Relaxed crystal structures

KLuSe2 (R-3m), relaxed in HSE06:
{"group": "R-3m", "cell": {"a": 4.13, "c": 22.903}, "sites": [["K", "3a", 0, 0, 0], ["Lu", "3b", 0, 0, 0.5], ["Se", "6c", 0, 0, 0.234]]}

CsLuZnSe3 (Cmcm), relaxed in HSE06:
{"group": "Cmcm", "cell": {"a": 4.119, "b": 16.157, "c": 10.853}, "sites": [["Cs", "4c", 0, 0.7434, 0.25], ["Lu", "4a", 0, 0, 0], ["Zn", "4c", 0, 0.4622, 0.25], ["Se", "8f", 0, 0.3859, 0.0566], ["Se", "4c", 0, 0.0548, 0.25]]}

K2LuScS4 (P2/m), relaxed in HSE06:
{"group": "P2/m", "cell": {"a": 6.748, "b": 3.899, "c": 7.631, "beta": 107.15}, "sites": [["Lu", "1a", 0, 0, 0], ["Sc", "1e", 0.5, 0.5, 0], ["K", "1f", 0, 0.5, 0.5], ["K", "1g", 0.5, 0, 0.5], ["S", "2m", 0.7237, 0, 0.1936], ["S", "2n", 0.2402, 0.5, 0.1974]]}

K2LuScS4 (P2/c), relaxed in HSE06:
{"group": "P2/c", "cell": {"a": 7.636, "b": 7.796, "c": 6.746, "beta": 107.16}, "sites": [["Lu", "2e", 0, 0.127, 0.25], ["Sc", "2e", 0, 0.623, 0.25], ["K", "2f", 0.5, 0.3761, 0.25], ["K", "2f", 0.5, 0.8736, 0.25], ["S", "4g", 0.1977, 0.1311, 0.9775], ["S", "4g", 0.1932, 0.6187, 0.9862]]}

K2LuScS4 (R-3m), relaxed in HSE06:
{"group": "R-3m", "cell": {"a": 3.899, "c": 43.72}, "sites": [["Lu", "3a", 0, 0, 0], ["Sc", "3b", 0, 0, 0.5], ["K", "6c", 0, 0, 0.2488], ["S", "6c", 0, 0, 0.1354], ["S", "6c", 0, 0, 0.3672]]}

K2LuScS4 (P-3m1), relaxed in HSE06:
{"group": "P-3m1", "cell": {"a": 3.892, "c": 14.622}, "sites": [["Lu", "1a", 0, 0, 0], ["Sc", "1b", 0, 0, 0.5], ["K", "2d", "1/3", "2/3", 0.2535], ["S", "2d", "1/3", "2/3", 0.8985], ["S", "2d", "1/3", "2/3", 0.5937]]}
